Relaxed structures from a DFT study of the gas-phase reaction MoCl5 + Si(CH3)(OSiH3)3 → Mo(CH3)Cl4 + SiCl(OSiH3)3; second reactant: a molecular model of a methyl, surface modeled: a low-k organosilicate

They can include metastable forms and fragments. Learned potentials proposed many of the starting structures.

The reactants' complex (1 C, 5 Cl, 12 H, 1 Mo, 3 O and 4 Si atoms, doublet), relaxed in ωB97X-D3(BJ):
26
pbc="F F F"
Mo -0.783 1.416 -2.275
Cl -0.729 2.179 -4.355
Cl -2.857 0.511 -2.287
Cl 1.256 2.041 -1.588
Cl 0.04 -0.636 -2.967
Cl -1.63 3.411 -1.503
C -0.954 -2.218 0.156
H -0.41 -3.088 0.554
H -1.11 -2.362 -0.922
H -1.936 -2.171 0.65
Si -0.011 -0.675 0.47
O 0.106 -0.354 2.063
Si 1.26 0.431 2.948
H 0.663 0.752 4.266
H 1.662 1.681 2.256
H 2.442 -0.447 3.126
O 1.483 -0.659 -0.123
Si 2.611 -1.395 -1.07
H 3.777 -1.691 -0.199
H 2.072 -2.666 -1.611
H 3.027 -0.487 -2.16
O -0.901 0.643 -0.127
Si -2.038 1.33 0.946
H -1.351 2.381 1.725
H -2.49 0.228 1.824
H -3.196 1.847 0.207
